Relaxed structures: C2/c SrAl4O7(100) on P63/mmc InSe(0001)

2 cells of SrAl4O7(100) on 7 of InSe(0001), with [01-1] along [5-4-10]; the film is strained by +2.4% and −3.8% in the plane and +0.6% along its normal. The learned potential PET-MAD placed the film on the substrate, for up to three pairs of terminations. DFT then relaxed up to 6 Å on each side of the interface, with the rest of the substrate held and the rest of the film rigid, and the same atoms of each slab alone.

The interface (48 Al, 42 In, 84 O, 42 Se and 12 Sr atoms), relaxed in r2SCAN+rVV10:
228
Lattice="-2.0128 10.4589 0 -8.0513 -6.9726 0 0 0 56" pbc="T T F"
Se -8.045 -4.643 6.662
Se -6.032 -1.156 6.662
Se -2.006 -1.156 6.662
Se -8.045 2.33 6.662
Se -4.019 2.33 6.662
Se -6.032 5.816 6.662
Se -2.006 5.816 6.662
In -8.045 -2.317 7.931
In -4.02 -2.317 7.931
In -6.033 1.17 7.931
In -2.007 1.17 7.931
In -8.045 4.656 7.931
In -4.02 4.656 7.931
In -2.007 8.142 7.931
In -8.051 -2.324 10.729
In -4.026 -2.324 10.729
In -6.038 1.162 10.729
In -2.013 1.162 10.729
In -8.051 4.648 10.729
In -4.026 4.648 10.729
In -2.013 8.135 10.729
Se -8.051 -4.648 11.997
Se -6.038 -1.162 11.997
Se -2.013 -1.162 11.997
Se -8.051 2.324 11.997
Se -4.026 2.324 11.997
Se -6.038 5.811 11.997
Se -2.013 5.811 11.997
Se -8.051 -2.324 15.126
Se -4.026 -2.324 15.126
Se -6.038 1.162 15.126
Se -2.013 1.162 15.126
Se -8.051 4.648 15.126
Se -4.026 4.648 15.126
Se -2.013 8.135 15.126
In -8.051 -4.648 16.393
In -6.038 -1.162 16.393
In -2.013 -1.162 16.393
In -8.051 2.324 16.393
In -4.026 2.324 16.393
In -6.038 5.811 16.393
In -2.013 5.811 16.393
In -8.051 -4.648 19.184
In -6.038 -1.162 19.184
In -2.013 -1.162 19.184
In -8.051 2.324 19.184
In -4.026 2.324 19.184
In -6.038 5.811 19.184
In -2.013 5.811 19.184
Se -8.051 -2.324 20.452
Se -4.026 -2.324 20.452
Se -6.038 1.162 20.452
Se -2.013 1.162 20.452
Se -8.051 4.648 20.452
Se -4.026 4.648 20.452
Se -2.013 8.135 20.452
Se -8.051 -4.648 23.581
Se -6.038 -1.162 23.581
Se -2.013 -1.162 23.581
Se -8.051 2.324 23.581
Se -4.026 2.324 23.581
Se -6.038 5.811 23.581
Se -2.013 5.811 23.581
In -8.05 -2.335 24.845
In -4.019 -2.332 24.814
In -6.037 1.177 24.825
In -2.013 8.134 24.8
In -2.015 1.165 24.872
In -4.03 4.649 24.891
In -8.057 4.652 24.875
In -8.03 -2.415 27.626
In -3.949 -2.4 27.573
In -5.992 1.287 27.586
In -1.954 8.151 27.555
In -2.006 1.205 27.682
In -8.092 4.681 27.688
In -4.049 4.651 27.729
Se -5.982 -1.11 28.669
Se -1.933 5.822 28.848
Se -1.985 -1.191 28.878
Se -8.047 2.319 28.915
Se -8.069 -4.653 29.004
Se -4.02 2.327 28.991
Se -6.075 5.825 28.968
O -6.863 -2.683 31.322
O -3.859 6.097 31.302
Sr -2.156 7.942 31.464
Sr -5.077 -0.889 31.678
O -0.443 -0.168 32.205
O -5.515 1.519 32.236
O -3.058 3.18 32.242
O -8.022 4.855 32.278
Al -6.227 -3.942 32.418
O -3.216 0.328 32.382
O -8.32 1.942 32.449
Al -3.2 4.845 32.399
Al -7.95 -2.016 32.602
Al -4.938 6.748 32.591
Al -3.926 1.837 32.859
Al -8.923 3.522 32.879
O -4.153 8.25 32.877
O -7.101 -0.571 32.992
O -4.631 -3.216 33.078
Al -1.891 -0.49 33.057
Al -6.952 1.162 33.097
O -1.594 5.51 33.059
O -7.581 -3.504 33.505
O -4.538 5.283 33.499
O -4.103 1.727 34.71
O -9.133 3.453 34.718
O -1.883 -0.03 34.771
O -6.923 1.688 34.79
Al -4.49 -2.757 34.942
Al -1.467 5.956 34.931
Al -7.543 -3.487 35.233
Al -4.522 5.24 35.226
O -4.445 -1.079 35.393
O -9.485 0.649 35.429
Al -3.425 0.321 35.602
Al -8.464 2.047 35.614
O -5.891 -3.442 35.714
O -8.244 -1.949 35.656
Al -0.484 0.501 35.691
Al -5.523 2.246 35.689
O -2.87 5.264 35.703
O -5.219 6.779 35.661
O -8.424 -4.779 35.925
O -5.421 3.945 35.893
Sr -6.41 -1.162 37.178
O -0.508 -0.386 37.18
O -2.885 0.882 37.177
O -5.54 1.357 37.18
O -7.917 2.625 37.177
Sr -2.017 3.405 37.178
Sr -7.049 5.148 37.178
Sr -3.39 7.554 37.178
Al -7.946 -6.74 38.692
O -5.472 -2.945 38.663
O -8.225 -2.753 38.665
Al -2.785 0.016 38.69
Al -7.817 1.759 38.69
Al -4.927 1.976 38.692
O -2.453 5.771 38.663
O -5.206 5.963 38.665
O -6.937 -5.34 38.773
O -2.858 -1.708 38.772
O -7.89 0.036 38.772
O -3.918 3.375 38.773
Al -6.917 -3.689 39.311
Al -3.865 -3.016 39.311
Al -8.897 -1.273 39.311
Al -3.897 5.027 39.311
O -4.247 0.581 39.57
O -1.392 0.691 39.571
O -9.279 2.325 39.57
O -6.424 2.434 39.571
O -6.905 -3.375 41.071
O -4.05 -3.266 41.073
O -9.082 -1.523 41.073
O -3.885 5.34 41.071
Al -4.432 0.332 41.332
Al -1.381 1.005 41.332
Al -9.464 2.076 41.332
Al -6.413 2.748 41.332
O -5.438 -0.977 41.871
O -1.36 2.656 41.87
O -6.392 4.399 41.87
O -2.418 7.739 41.871
Al -8.402 -2.917 41.95
Al -5.512 -2.701 41.953
O -0.073 0.069 41.978
O -2.826 0.262 41.98
O -5.105 1.812 41.978
O -7.858 2.005 41.98
Al -5.383 5.798 41.95
Al -2.493 6.015 41.953
O -5.412 -3.568 43.465
O -7.788 -2.3 43.463
Sr -1.889 -1.521 43.463
Sr -6.921 0.223 43.463
Sr -3.262 2.629 43.463
Sr -8.294 4.372 43.463
O -2.392 5.148 43.465
O -4.769 6.416 43.463
O -7.921 -4.883 44.73
O -4.902 3.833 44.73
O -2.405 0.77 44.941
O -7.437 2.513 44.941
Al -7.809 -3.189 44.953
Al -4.861 -2.991 45.032
O -5.087 1.002 44.984
Al -4.79 5.526 44.953
Al -1.842 5.725 45.032
O -2.068 9.718 44.984
O -3.845 -1.589 45.226
O -8.877 0.154 45.226
Al -0.752 0.797 45.424
Al -5.784 2.54 45.424
Al -3.807 0.08 45.715
Al -8.839 1.823 45.715
O -6.406 -2.647 45.858
O -1.164 4.325 45.927
O -6.196 6.068 45.927
O -3.387 6.068 45.858
O -0.715 0.777 47.151
O -5.747 2.52 47.151
Al -6.392 -2.152 47.558
O -3.67 0.505 47.594
O -8.702 2.248 47.594
Al -3.373 6.564 47.558
O -6.2 -0.424 47.7
O -3.18 8.292 47.7
Al -1.367 4.223 47.77
Al -6.399 5.966 47.77
Al -5.369 1.044 48.053
Al -2.35 9.76 48.053
O -5.039 -2.939 48.23
Al -2.066 1.216 48.24
Al -7.098 2.959 48.24
O -2.02 5.776 48.23
O -2.26 2.879 48.326
O -7.292 4.622 48.326
O -7.831 -2.477 48.424
O -4.812 6.239 48.424
Sr -3.155 -1.847 49.071
Sr -8.187 -0.104 49.071
O -1.438 -0.056 49.334
O -6.47 1.687 49.334

The strained slab of C2/c SrAl4O7(100) alone (48 Al, 84 O and 12 Sr atoms), relaxed in r2SCAN+rVV10:
144
Lattice="-2.0128 10.4589 0 -8.0513 -6.9726 0 0 0 32" pbc="T T F"
O -6.829 -2.614 6.988
O -3.81 6.102 6.988
Sr -5.129 -0.81 7.239
Sr -2.11 7.906 7.239
O -0.449 -0.197 7.902
O -5.481 1.547 7.902
O -3.002 3.161 7.986
O -8.034 4.904 7.986
Al -6.207 -3.89 8.08
O -3.241 0.265 8.084
O -8.273 2.008 8.084
Al -3.188 4.826 8.08
Al -7.93 -1.976 8.273
Al -4.911 6.739 8.273
O -7.108 -0.505 8.615
Al -3.893 1.816 8.553
Al -8.925 3.559 8.553
O -4.089 8.211 8.615
O -4.599 -3.18 8.73
O -1.58 5.535 8.73
Al -1.892 -0.52 8.763
Al -6.924 1.223 8.763
O -7.557 -3.453 9.17
O -4.538 5.263 9.17
O -4.098 1.718 10.395
O -9.13 3.461 10.395
O -1.879 -0.027 10.462
O -6.911 1.716 10.462
Al -4.473 -2.75 10.609
Al -1.454 5.966 10.609
Al -7.528 -3.473 10.899
Al -4.509 5.243 10.899
O -4.436 -1.082 11.095
O -9.468 0.661 11.095
O -8.223 -1.932 11.329
Al -3.421 0.32 11.294
Al -8.453 2.063 11.294
O -5.204 6.784 11.329
O -5.875 -3.443 11.376
Al -0.476 0.512 11.372
Al -5.509 2.255 11.372
O -2.856 5.272 11.376
O -8.417 -4.764 11.584
O -5.398 3.952 11.584
Sr -6.393 -1.153 12.858
O -0.491 -0.377 12.86
O -2.868 0.891 12.857
O -5.523 1.366 12.86
O -7.9 2.634 12.857
Sr -2.001 3.413 12.858
Sr -7.033 5.156 12.858
Sr -3.374 7.563 12.858
O -5.456 -2.936 14.343
O -8.209 -2.744 14.345
O -2.436 5.779 14.343
O -5.189 5.972 14.345
Al -7.929 -6.732 14.372
Al -2.769 0.025 14.37
Al -7.801 1.768 14.37
Al -4.91 1.984 14.372
O -6.921 -5.332 14.453
O -2.841 -1.699 14.452
O -7.873 0.044 14.452
O -3.901 3.384 14.453
Al -6.9 -3.68 14.991
Al -3.849 -3.008 14.991
Al -8.881 -1.265 14.991
Al -3.881 5.035 14.991
O -4.23 0.59 15.25
O -1.375 0.7 15.251
O -9.262 2.333 15.25
O -6.408 2.443 15.251
O -6.888 -3.367 16.751
O -4.034 -3.258 16.753
O -9.066 -1.515 16.753
O -3.869 5.349 16.751
Al -4.415 0.341 17.012
Al -1.365 1.013 17.012
Al -9.447 2.084 17.012
Al -6.397 2.756 17.012
Al -8.385 -2.909 17.63
Al -5.495 -2.692 17.633
O -5.421 -0.969 17.551
O -1.343 2.664 17.55
O -6.375 4.407 17.55
Al -5.366 5.807 17.63
Al -2.476 6.023 17.633
O -2.402 7.747 17.551
O -0.057 0.077 17.658
O -2.809 0.27 17.66
O -5.089 1.82 17.658
O -7.841 2.013 17.66
O -5.395 -3.56 19.145
O -7.772 -2.291 19.143
Sr -1.873 -1.512 19.143
Sr -6.904 0.231 19.143
Sr -3.246 2.638 19.143
Sr -8.278 4.381 19.143
O -2.376 5.156 19.145
O -4.753 6.424 19.143
O -7.905 -4.874 20.41
O -4.885 3.842 20.41
Al -7.793 -3.181 20.632
O -2.388 0.778 20.621
O -7.42 2.521 20.621
Al -4.773 5.535 20.632
Al -4.844 -2.982 20.712
O -5.07 1.011 20.664
Al -1.825 5.734 20.712
O -2.051 9.727 20.664
O -3.829 -1.58 20.906
O -8.861 0.163 20.906
Al -0.735 0.806 21.104
Al -5.767 2.549 21.104
Al -3.79 0.088 21.395
Al -8.822 1.832 21.395
O -6.39 -2.639 21.538
O -3.37 6.077 21.538
O -1.147 4.334 21.607
O -6.18 6.077 21.607
O -0.698 0.786 22.831
O -5.73 2.529 22.831
Al -6.375 -2.143 23.238
Al -3.356 6.573 23.238
O -3.654 0.513 23.274
O -8.685 2.257 23.274
O -6.183 -0.415 23.38
Al -1.35 4.232 23.45
Al -6.382 5.975 23.45
O -3.164 8.301 23.38
Al -5.352 1.053 23.733
Al -2.333 9.769 23.733
O -5.023 -2.931 23.91
Al -2.049 1.225 23.92
Al -7.081 2.968 23.92
O -2.004 5.785 23.91
O -2.244 2.888 24.006
O -7.276 4.631 24.006
O -7.815 -2.468 24.104
O -4.795 6.247 24.104
Sr -3.139 -1.839 24.75
Sr -8.171 -0.095 24.75
O -1.421 -0.047 25.014
O -6.454 1.696 25.014
